Relaxed structures: Fm-3m HfC(100) on P63/mmc Cd(10-10)

11 cells of HfC(100) on 7 of Cd(10-10), with [01-2] along [1-211]; the film is strained by +1.7% and −3.5% in the plane and +0.4% along its normal. The learned potential PET-MAD placed the film on the substrate, for up to three pairs of terminations. DFT then relaxed up to 6 Å on each side of the interface, with the rest of the substrate held and the rest of the film rigid, and the same atoms of each slab alone.

The interface (55 C, 70 Cd and 55 Hf atoms), relaxed in r2SCAN+rVV10:
180
Lattice="-8.9427 5.5486 0 -2.9809 -11.0972 0 0 0 35.84" pbc="T T F"
Cd -8.934 -6.947 6.504
Cd -5.953 -6.947 6.504
Cd -2.972 -6.947 6.504
Cd -8.934 -1.399 6.504
Cd -5.953 -1.399 6.504
Cd -2.972 -1.399 6.504
Cd -8.934 4.15 6.504
Cd -4.468 -9.715 6.976
Cd -10.43 -4.167 6.976
Cd -7.449 -4.167 6.976
Cd -4.468 -4.167 6.976
Cd -1.487 -4.167 6.976
Cd -7.449 1.382 6.976
Cd -4.468 1.382 6.976
Cd -7.452 -6.936 9.137
Cd -4.471 -6.936 9.137
Cd -10.433 -1.388 9.137
Cd -7.452 -1.388 9.137
Cd -4.471 -1.388 9.137
Cd -1.49 -1.388 9.137
Cd -7.452 4.161 9.137
Cd -2.982 -9.706 9.791
Cd -8.944 -4.158 9.791
Cd -5.963 -4.158 9.791
Cd -2.982 -4.158 9.791
Cd -8.944 1.391 9.791
Cd -5.963 1.391 9.791
Cd -2.982 1.391 9.791
Cd -8.943 -6.936 11.665
Cd -5.962 -6.936 11.665
Cd -2.981 -6.936 11.665
Cd -8.943 -1.387 11.665
Cd -5.962 -1.387 11.665
Cd -2.981 -1.387 11.665
Cd -8.943 4.162 11.665
Cd -4.471 -9.71 12.525
Cd -10.433 -4.162 12.525
Cd -7.452 -4.162 12.525
Cd -4.471 -4.161 12.525
Cd -1.49 -4.162 12.525
Cd -7.452 1.387 12.525
Cd -4.471 1.387 12.525
Cd -7.463 -1.216 14.191
Cd -10.42 -1.383 14.313
Cd -4.391 -7.152 14.39
Cd -6.395 3.033 14.444
Cd -8.697 4.878 14.437
Cd -2.379 -2.329 14.501
Cd -4.605 -0.642 14.518
Cd -7.05 -6.223 14.573
Cd -8.621 -3.613 15.119
Cd -8.961 1.622 15.113
Cd -5.486 -3.559 15.222
Cd -2.656 -9.201 15.927
Cd -2.728 -4.864 15.935
Cd -4.101 2.232 15.962
Cd -2.076 0.037 16.059
Cd -6.654 0.413 16.328
Cd -9.392 -6.019 16.372
Cd -4.902 -8.756 17.835
Cd -6.898 -6.444 17.808
Cd -2.264 -2.468 17.794
Cd -6.774 -2.097 17.779
Cd -9.131 0.507 17.826
Cd -2.495 -6.976 17.858
Cd -4.762 -4.391 17.872
Cd -9.278 -3.616 17.891
Cd -4.346 -0.182 17.852
Cd -6.674 2.721 17.881
Cd -8.823 4.97 17.862
Hf -2.655 -9.219 20.237
C -4.953 -8.98 20.153
C -2.524 -6.947 20.193
Hf -4.818 -6.696 20.239
C -7.132 -6.446 20.16
Hf -9.424 -6.192 20.213
Hf -2.385 -4.683 20.238
C -4.678 -4.432 20.184
Hf -6.986 -4.179 20.24
C -9.292 -3.93 20.167
C -2.245 -2.423 20.171
Hf -4.547 -2.168 20.248
C -6.843 -1.912 20.172
Hf -9.15 -1.651 20.239
Hf -2.107 -0.148 20.226
C -4.411 0.116 20.154
Hf -6.71 0.354 20.212
C -9.018 0.614 20.15
Hf -4.275 2.377 20.232
C -6.574 2.624 20.168
Hf -8.893 2.877 20.24
C -8.754 5.162 20.167
C -2.652 -9.224 22.443
C -9.428 -6.196 22.438
C -6.988 -4.18 22.447
C -9.155 -1.656 22.448
C -2.11 -0.144 22.441
C -6.716 0.36 22.436
C -4.276 2.377 22.437
C -8.883 2.881 22.443
Hf -4.955 -8.971 22.503
Hf -2.515 -6.954 22.503
C -4.822 -6.703 22.45
Hf -7.124 -6.45 22.501
C -2.378 -4.684 22.45
Hf -4.685 -4.433 22.509
Hf -9.291 -3.928 22.503
Hf -2.245 -2.414 22.505
C -4.546 -2.161 22.451
Hf -6.853 -1.907 22.502
Hf -4.412 0.107 22.502
Hf -9.018 0.611 22.506
Hf -6.582 2.63 22.495
Hf -8.746 5.151 22.5
Hf -2.651 -9.224 24.795
C -4.955 -8.972 24.795
C -2.516 -6.954 24.795
Hf -4.819 -6.702 24.795
C -7.123 -6.45 24.795
Hf -9.426 -6.198 24.795
Hf -2.38 -4.684 24.795
C -4.684 -4.432 24.795
Hf -6.987 -4.18 24.795
C -9.29 -3.928 24.795
C -2.245 -2.414 24.795
Hf -4.548 -2.162 24.795
C -6.852 -1.91 24.795
Hf -9.155 -1.658 24.795
Hf -2.109 -0.145 24.795
C -4.413 0.108 24.795
Hf -6.716 0.36 24.795
C -9.019 0.612 24.795
Hf -4.277 2.378 24.795
C -6.581 2.63 24.795
Hf -8.884 2.882 24.795
C -8.748 5.152 24.795
C -2.652 -9.225 27.132
Hf -4.953 -8.972 27.075
Hf -2.515 -6.955 27.075
C -4.82 -6.703 27.132
Hf -7.121 -6.45 27.075
C -9.427 -6.198 27.132
C -2.381 -4.685 27.132
Hf -4.683 -4.433 27.075
C -6.988 -4.181 27.132
Hf -9.289 -3.928 27.075
Hf -2.244 -2.415 27.075
C -4.549 -2.163 27.132
Hf -6.85 -1.911 27.075
C -9.156 -1.659 27.132
C -2.11 -0.145 27.132
Hf -4.412 0.107 27.075
C -6.717 0.359 27.132
Hf -9.018 0.612 27.075
C -4.278 2.377 27.132
Hf -6.579 2.629 27.075
C -8.885 2.881 27.132
Hf -8.747 5.151 27.075
Hf -2.652 -9.225 29.34
Hf -4.82 -6.703 29.34
Hf -9.426 -6.198 29.34
Hf -2.381 -4.685 29.34
Hf -6.988 -4.181 29.34
Hf -4.549 -2.163 29.34
Hf -9.155 -1.658 29.34
Hf -2.11 -0.145 29.34
Hf -6.717 0.359 29.34
Hf -4.278 2.377 29.34
Hf -8.884 2.881 29.34
C -4.954 -8.974 29.422
C -2.515 -6.956 29.422
C -7.122 -6.452 29.422
C -4.683 -4.434 29.422
C -9.29 -3.929 29.422
C -2.244 -2.416 29.422
C -6.851 -1.912 29.422
C -4.412 0.106 29.422
C -9.019 0.61 29.422
C -6.58 2.628 29.422
C -8.748 5.15 29.422

The strained slab of Fm-3m HfC(100) alone (55 C and 55 Hf atoms), relaxed in r2SCAN+rVV10:
110
Lattice="-8.9427 5.5486 0 -2.9809 -11.0972 0 0 0 22.4" pbc="T T F"
Hf -2.654 -9.23 6.632
C -4.957 -8.978 6.551
C -2.518 -6.96 6.551
Hf -4.822 -6.707 6.632
C -7.125 -6.456 6.551
Hf -9.429 -6.203 6.632
Hf -2.383 -4.69 6.632
C -4.686 -4.438 6.551
Hf -6.99 -4.185 6.632
C -9.293 -3.934 6.551
C -2.247 -2.42 6.551
Hf -4.551 -2.168 6.632
C -6.854 -1.916 6.551
Hf -9.158 -1.663 6.632
Hf -2.112 -0.15 6.632
C -4.415 0.102 6.551
Hf -6.719 0.354 6.632
C -9.022 0.606 6.551
Hf -4.28 2.372 6.632
C -6.583 2.624 6.551
Hf -8.887 2.876 6.632
C -8.751 5.146 6.551
C -2.654 -9.23 8.862
Hf -4.957 -8.977 8.898
Hf -2.518 -6.96 8.898
C -4.822 -6.707 8.862
Hf -7.125 -6.455 8.898
C -9.429 -6.203 8.862
C -2.383 -4.69 8.862
Hf -4.686 -4.438 8.898
C -6.99 -4.186 8.862
Hf -9.293 -3.933 8.898
Hf -2.247 -2.42 8.898
C -4.551 -2.168 8.862
Hf -6.854 -1.916 8.898
C -9.158 -1.663 8.862
C -2.112 -0.15 8.861
Hf -4.415 0.102 8.898
C -6.719 0.354 8.862
Hf -9.022 0.607 8.898
C -4.28 2.372 8.862
Hf -6.583 2.624 8.898
C -8.887 2.876 8.862
Hf -8.751 5.146 8.898
Hf -2.654 -9.229 11.201
C -4.957 -8.977 11.201
C -2.518 -6.96 11.201
Hf -4.822 -6.707 11.201
C -7.125 -6.455 11.201
Hf -9.428 -6.203 11.201
Hf -2.383 -4.69 11.201
C -4.686 -4.438 11.201
Hf -6.99 -4.185 11.201
C -9.293 -3.933 11.201
C -2.247 -2.42 11.201
Hf -4.551 -2.168 11.201
C -6.854 -1.915 11.201
Hf -9.157 -1.663 11.201
Hf -2.112 -0.15 11.201
C -4.415 0.102 11.201
Hf -6.718 0.355 11.201
C -9.022 0.607 11.201
Hf -4.28 2.372 11.201
C -6.583 2.624 11.201
Hf -8.886 2.877 11.201
C -8.751 5.146 11.201
C -2.654 -9.23 13.538
Hf -4.956 -8.978 13.482
Hf -2.517 -6.96 13.482
C -4.822 -6.708 13.538
Hf -7.124 -6.456 13.482
C -9.429 -6.204 13.538
C -2.383 -4.691 13.538
Hf -4.685 -4.438 13.482
C -6.99 -4.186 13.538
Hf -9.292 -3.934 13.482
Hf -2.246 -2.42 13.482
C -4.551 -2.168 13.538
Hf -6.853 -1.916 13.482
C -9.158 -1.664 13.538
C -2.112 -0.151 13.538
Hf -4.414 0.102 13.482
C -6.719 0.354 13.538
Hf -9.021 0.606 13.482
C -4.28 2.371 13.538
Hf -6.582 2.624 13.482
C -8.887 2.876 13.538
Hf -8.75 5.146 13.482
Hf -2.654 -9.23 15.746
Hf -4.822 -6.708 15.746
Hf -9.429 -6.204 15.746
Hf -2.383 -4.691 15.746
Hf -6.99 -4.186 15.746
Hf -4.551 -2.168 15.746
Hf -9.158 -1.664 15.746
Hf -2.112 -0.151 15.746
Hf -6.719 0.354 15.746
Hf -4.28 2.371 15.746
Hf -8.887 2.876 15.746
C -4.957 -8.979 15.828
C -2.518 -6.961 15.828
C -7.124 -6.457 15.828
C -4.686 -4.439 15.828
C -9.292 -3.935 15.828
C -2.247 -2.422 15.828
C -6.853 -1.917 15.828
C -4.415 0.1 15.828
C -9.021 0.605 15.828
C -6.582 2.623 15.828
C -8.75 5.145 15.828
